Relaxed structures from a DFT study of SiCl4 adsorbed on Si(111), with one OH on each top Si atom

They can include metastable forms and reference structures, such as a clean host or a free molecule. Learned potentials proposed many of the starting structures, and made any amorphous part.

A slab (Cl4H18O9Si55), relaxed in r2SCAN+rVV10 with the first 27 atoms held:
86
Lattice="11.531 0 0 -5.7655 9.9862 0 0 0 32" pbc="T T F"
H 1.922 1.11 5
H 5.765 1.11 5
H 9.609 1.11 5
H 0 4.439 5
H 3.844 4.439 5
H 7.687 4.439 5
H -1.922 7.768 5
H 1.922 7.768 5
H 5.765 7.768 5
Si 1.922 1.11 6.495
Si 5.766 1.11 6.495
Si 9.609 1.11 6.495
Si 0 4.438 6.495
Si 3.844 4.438 6.495
Si 7.687 4.438 6.495
Si -1.922 7.767 6.495
Si 1.922 7.767 6.495
Si 5.766 7.767 6.495
Si 0 0 7.28
Si 3.844 0 7.28
Si 7.687 0 7.28
Si -1.922 3.329 7.28
Si 1.922 3.329 7.28
Si 5.766 3.329 7.28
Si -3.844 6.657 7.28
Si 0 6.657 7.28
Si 3.844 6.657 7.28
Si 0.001 0.001 9.629
Si 7.689 0.003 9.63
Si -1.922 3.329 9.63
Si 1.922 3.329 9.627
Si 5.769 3.33 9.629
Si -3.844 6.659 9.628
Si 0 6.66 9.626
Si 3.845 6.659 9.628
Si -1.921 9.985 9.627
Si 0.001 2.22 10.415
Si 3.846 2.219 10.404
Si 7.689 2.22 10.424
Si -1.92 5.55 10.41
Si 1.921 5.55 10.406
Si 5.767 5.548 10.415
Si -3.843 8.877 10.415
Si 0.003 8.878 10.415
Si 3.845 8.877 10.414
Si 0.003 2.192 12.769
Si 3.846 2.187 12.753
Si 7.689 2.192 12.783
Si -1.918 5.524 12.762
Si 1.919 5.521 12.756
Si 5.766 5.518 12.77
Si -3.844 8.848 12.769
Si 3.846 8.848 12.768
Si 0.004 8.85 12.769
Si 1.929 1.076 13.54
Si 9.616 1.074 13.548
Si 0.002 4.405 13.543
Si 3.836 4.399 13.524
Si 7.695 4.411 13.544
Si -1.919 7.734 13.543
Si 1.926 7.73 13.543
Si 5.766 7.73 13.546
Si 5.762 1.075 13.551
O 5.732 0.949 15.216
O 1.949 0.975 15.206
O 9.629 0.951 15.215
O 0.005 4.295 15.21
O 3.805 4.278 15.19
O 7.712 4.323 15.212
O -1.917 7.619 15.21
O 1.931 7.605 15.21
O 5.767 7.613 15.213
H 2.051 1.817 15.665
H 5.683 1.781 15.702
H 9.684 1.789 15.687
H -0.001 5.138 15.677
H 3.735 5.12 15.657
H 7.692 5.175 15.664
H 1.932 8.446 15.681
H -1.904 8.462 15.677
H 5.759 8.454 15.684
Cl 5.891 3.545 17.786
Cl 3.419 5.731 18.097
Cl 2.776 2.475 18.153
Si 4.108 3.911 18.666
Cl 4.34 3.903 20.674

A slab (Cl4H18O9Si55), relaxed in r2SCAN+rVV10 with the first 27 atoms held:
86
Lattice="11.531 0 0 -5.7655 9.9862 0 0 0 32" pbc="T T F"
H 1.922 1.11 5
H 5.765 1.11 5
H 9.609 1.11 5
H 0 4.439 5
H 3.844 4.439 5
H 7.687 4.439 5
H -1.922 7.768 5
H 1.922 7.768 5
H 5.765 7.768 5
Si 1.922 1.11 6.495
Si 5.766 1.11 6.495
Si 9.609 1.11 6.495
Si 0 4.438 6.495
Si 3.844 4.438 6.495
Si 7.687 4.438 6.495
Si -1.922 7.767 6.495
Si 1.922 7.767 6.495
Si 5.766 7.767 6.495
Si 0 0 7.28
Si 3.844 0 7.28
Si 7.687 0 7.28
Si -1.922 3.329 7.28
Si 1.922 3.329 7.28
Si 5.766 3.329 7.28
Si -3.844 6.657 7.28
Si 0 6.657 7.28
Si 3.844 6.657 7.28
Si 3.846 -0.001 9.629
Si 7.686 0.002 9.631
Si 1.922 3.333 9.625
Si 5.769 3.328 9.628
Si 9.607 3.329 9.628
Si -3.843 6.658 9.628
Si 0.001 6.661 9.631
Si 3.843 6.656 9.628
Si -5.764 9.985 9.627
Si 0.003 2.22 10.401
Si 3.843 2.221 10.404
Si 7.689 2.219 10.424
Si -1.92 5.548 10.413
Si 1.921 5.549 10.418
Si 5.767 5.547 10.411
Si -3.841 8.877 10.414
Si 0.002 8.878 10.427
Si 3.844 8.875 10.408
Si 0.006 2.192 12.749
Si 3.84 2.194 12.752
Si 7.691 2.19 12.783
Si -1.921 5.52 12.767
Si 1.921 5.521 12.774
Si 5.768 5.517 12.762
Si -3.842 8.849 12.767
Si 3.846 8.844 12.759
Si 0.004 8.851 12.788
Si 1.923 1.077 13.539
Si 5.755 1.085 13.545
Si 9.626 1.07 13.53
Si -0.002 4.397 13.541
Si 3.846 4.402 13.54
Si 7.689 4.407 13.549
Si -1.922 7.73 13.549
Si 5.768 7.729 13.536
Si 1.932 7.732 13.556
O 9.678 0.949 15.196
O 1.919 0.975 15.206
O 5.707 1.009 15.213
O -0.011 4.255 15.208
O 3.853 4.273 15.206
O 7.683 4.317 15.216
O -1.937 7.603 15.215
O 1.961 7.603 15.221
O 5.764 7.615 15.202
H 1.933 1.821 15.669
H 9.815 1.784 15.661
H 5.678 1.865 15.656
H -0.029 5.089 15.69
H 3.861 5.112 15.681
H 7.694 5.166 15.672
H -1.965 8.441 15.691
H 2.033 8.432 15.708
H 5.705 8.457 15.669
Cl 7.529 0.29 17.733
Cl 4.712 8.838 18.111
Cl 10.229 2.159 18.203
Si 9.315 0.41 18.672
Cl 9.038 0.34 20.674

A slab (Cl4H18O9Si55), relaxed in r2SCAN+rVV10 with the first 27 atoms held:
86
Lattice="11.531 0 0 -5.7655 9.9862 0 0 0 32" pbc="T T F"
H 1.922 1.11 5
H 5.765 1.11 5
H 9.609 1.11 5
H 0 4.439 5
H 3.844 4.439 5
H 7.687 4.439 5
H -1.922 7.768 5
H 1.922 7.768 5
H 5.765 7.768 5
Si 1.922 1.11 6.495
Si 5.766 1.11 6.495
Si 9.609 1.11 6.495
Si 0 4.438 6.495
Si 3.844 4.438 6.495
Si 7.687 4.438 6.495
Si -1.922 7.767 6.495
Si 1.922 7.767 6.495
Si 5.766 7.767 6.495
Si 0 0 7.28
Si 3.844 0 7.28
Si 7.687 0 7.28
Si -1.922 3.329 7.28
Si 1.922 3.329 7.28
Si 5.766 3.329 7.28
Si -3.844 6.657 7.28
Si 0 6.657 7.28
Si 3.844 6.657 7.28
Si -0.001 0.001 9.628
Si 3.845 0.003 9.626
Si 7.688 0.001 9.628
Si -1.921 3.33 9.629
Si 1.922 3.331 9.63
Si 5.766 3.327 9.628
Si -3.843 6.658 9.627
Si 0.002 6.657 9.63
Si 3.841 6.658 9.629
Si 0.001 2.219 10.414
Si 3.844 2.22 10.415
Si 7.689 2.219 10.415
Si -1.921 5.548 10.414
Si 1.923 5.548 10.424
Si 5.765 5.547 10.405
Si -3.841 8.878 10.406
Si 0 8.878 10.409
Si 3.844 8.876 10.416
Si 0.001 2.191 12.768
Si 3.844 2.192 12.769
Si 7.69 2.189 12.769
Si -1.923 5.52 12.768
Si 1.922 5.52 12.784
Si 5.764 5.515 12.754
Si -3.839 8.849 12.757
Si 3.845 8.846 12.771
Si -0.003 8.851 12.761
Si 1.923 1.072 13.543
Si 5.767 1.075 13.543
Si 9.613 1.073 13.547
Si -0.004 4.402 13.548
Si 7.684 4.404 13.539
Si -1.921 7.733 13.543
Si 1.917 7.739 13.544
Si 5.775 7.727 13.526
Si 3.85 4.403 13.551
O 1.92 0.948 15.211
O 5.767 0.956 15.21
O 9.615 0.958 15.214
O -0.019 4.278 15.215
O 3.878 4.275 15.216
O 7.665 4.302 15.206
O -1.923 7.622 15.21
O 5.808 7.607 15.192
O 1.895 7.652 15.212
H 1.935 1.788 15.682
H 5.771 1.798 15.678
H 9.643 1.799 15.683
H -0.07 5.116 15.687
H 3.932 5.106 15.702
H 7.57 5.145 15.664
H 5.889 8.448 15.658
H -1.906 8.464 15.678
H 1.922 8.503 15.665
Cl 3.717 6.845 17.785
Cl 6.831 5.775 18.149
Cl 6.187 9.031 18.113
Si 5.498 7.206 18.669
Cl 5.265 7.186 20.678

A slab (Cl4H18O9Si55), relaxed in r2SCAN+rVV10 with the first 27 atoms held:
86
Lattice="11.531 0 0 -5.7655 9.9862 0 0 0 32" pbc="T T F"
H 1.922 1.11 5
H 5.765 1.11 5
H 9.609 1.11 5
H 0 4.439 5
H 3.844 4.439 5
H 7.687 4.439 5
H -1.922 7.768 5
H 1.922 7.768 5
H 5.765 7.768 5
Si 1.922 1.11 6.495
Si 5.766 1.11 6.495
Si 9.609 1.11 6.495
Si 0 4.438 6.495
Si 3.844 4.438 6.495
Si 7.687 4.438 6.495
Si -1.922 7.767 6.495
Si 1.922 7.767 6.495
Si 5.766 7.767 6.495
Si 0 0 7.28
Si 3.844 0 7.28
Si 7.687 0 7.28
Si -1.922 3.329 7.28
Si 1.922 3.329 7.28
Si 5.766 3.329 7.28
Si -3.844 6.657 7.28
Si 0 6.657 7.28
Si 3.844 6.657 7.28
Si 0.001 0.004 9.628
Si -1.919 3.33 9.629
Si 1.918 3.331 9.629
Si 5.766 3.333 9.627
Si 0 6.66 9.632
Si 3.845 6.655 9.629
Si 7.685 6.657 9.63
Si -1.92 9.983 9.626
Si 1.918 9.984 9.625
Si 0.001 2.22 10.425
Si 3.844 2.218 10.396
Si 7.689 2.217 10.401
Si -1.923 5.549 10.415
Si 1.922 5.549 10.417
Si 5.766 5.547 10.428
Si -3.843 8.877 10.41
Si 0 8.877 10.426
Si 3.843 8.877 10.4
Si 3.845 2.188 12.74
Si 7.688 2.187 12.747
Si 3.841 8.85 12.748
Si 0.001 2.192 12.785
Si -1.924 5.52 12.769
Si 1.921 5.521 12.773
Si 5.765 5.52 12.789
Si -3.845 8.85 12.762
Si -0.001 8.851 12.787
Si 1.934 1.075 13.541
Si 5.765 1.088 13.54
Si 9.603 1.069 13.538
Si 3.838 4.388 13.539
Si 7.692 4.389 13.541
Si -1.929 7.731 13.549
Si 1.93 7.735 13.547
Si 5.76 7.744 13.537
Si -0.002 4.41 13.552
O 9.578 0.928 15.204
O 1.974 0.96 15.207
O 5.761 1.036 15.21
O 3.822 4.205 15.199
O 7.706 4.213 15.202
O -0.008 4.321 15.22
O -1.943 7.616 15.218
O 1.958 7.635 15.216
O 5.743 7.674 15.203
H 5.762 1.902 15.635
H 2.074 1.799 15.671
H 9.523 1.762 15.684
H 3.775 5.017 15.717
H 7.75 5.027 15.718
H -0.028 5.171 15.674
H -1.976 8.46 15.681
H 2.017 8.483 15.67
H 5.703 8.525 15.653
Cl 4.061 6.351 17.835
Cl 7.378 6.366 17.837
Cl 5.732 3.509 18.129
Si 5.724 5.475 18.594
Cl 5.72 5.691 20.604
